Relaxed structures: Fm-3m K2Te(110) on F-43m GaAs(110)

1 cell of K2Te(110) on 2 of GaAs(110), with [1-10] along [001]; the film is strained by −1.7% and −1.7% in the plane and +1.4% along its normal. The learned potential PET-MAD placed the film on the substrate, for up to three pairs of terminations. DFT then relaxed up to 6 Å on each side of the interface, with the rest of the substrate held and the rest of the film rigid, and the same atoms of each slab alone.

The interface (24 As, 24 Ga, 14 K and 7 Te atoms), relaxed in r2SCAN+rVV10:
69
Lattice="0 5.6497 0 -7.9899 0 0 0 0 56" pbc="T T F"
As -4.003 1.229 6.741
As -0.008 1.229 6.741
Ga -6 2.421 7.41
Ga -2.005 2.421 7.41
Ga -3.996 0.015 8.895
Ga -0.001 0.015 8.895
As -5.995 4.246 8.994
As -2 4.246 8.994
As -3.996 1.387 10.96
As -0.001 1.387 10.96
Ga -5.992 2.811 10.992
Ga -1.998 2.811 10.992
Ga -3.995 0 12.974
Ga 0 0 12.974
As -5.992 4.237 12.974
As -1.998 4.237 12.974
As -3.995 1.412 14.971
As 0 1.412 14.971
Ga -5.992 2.825 14.971
Ga -1.998 2.825 14.971
Ga -3.995 0 16.969
Ga 0 0 16.969
As -5.992 4.237 16.969
As -1.998 4.237 16.969
As -3.995 1.412 18.966
As 0 1.412 18.966
Ga -5.992 2.825 18.966
Ga -1.998 2.825 18.966
Ga -3.995 0 20.963
Ga 0 0 20.963
As -5.992 4.237 20.963
As -1.998 4.237 20.963
As -3.995 1.412 22.961
As 0 1.412 22.961
Ga -5.992 2.825 22.961
Ga -1.998 2.825 22.961
Ga -3.994 5.623 24.926
Ga 0.001 0.025 24.996
As -6.009 4.235 24.955
As -1.979 4.234 24.955
As -3.994 1.478 26.873
Ga -6.031 2.842 26.968
Ga -1.957 2.841 26.969
As -7.989 1.384 27.071
Ga -3.995 5.324 28.424
As -5.945 4.104 29.049
As -2.045 4.104 29.049
Ga 0 5.451 29.01
Te -7.985 0.387 31.828
K -5.994 3.13 31.992
K -1.984 3.131 31.991
K -6.007 0.316 34.778
K -1.967 0.316 34.78
Te -3.987 3.142 34.854
Te -7.98 0.312 37.711
K -5.96 3.136 37.71
K -2.01 3.138 37.709
K -6.005 0.313 40.624
K -1.965 0.311 40.625
Te -3.985 3.137 40.626
Te -7.98 0.312 43.54
K -5.96 3.136 43.54
K -2.01 3.138 43.539
K -6.003 0.316 46.409
K -1.972 0.313 46.405
Te -3.991 3.141 46.497
Te 0 0.321 49.224
K -6.118 3.143 49.285
K -1.876 3.149 49.295

The strained slab of Fm-3m K2Te(110) alone (14 K and 7 Te atoms), relaxed in r2SCAN+rVV10:
21
Lattice="0 5.6497 0 -7.9899 0 0 0 0 30.72" pbc="T T F"
K -6.113 3.144 6.704
K -1.871 3.149 6.689
Te -7.985 0.32 6.763
Te -3.984 3.142 9.489
K -5.998 0.316 9.577
K -1.967 0.313 9.581
Te -7.974 0.31 12.447
K -5.954 3.134 12.446
K -2.004 3.136 12.446
K -5.999 0.311 15.36
K -1.959 0.309 15.361
Te -3.979 3.135 15.362
Te -7.974 0.31 18.276
K -5.954 3.134 18.276
K -2.004 3.136 18.275
K -5.996 0.314 21.145
K -1.966 0.311 21.141
Te -3.984 3.139 21.233
Te -7.984 0.319 23.96
K -6.112 3.141 24.021
K -1.87 3.147 24.031
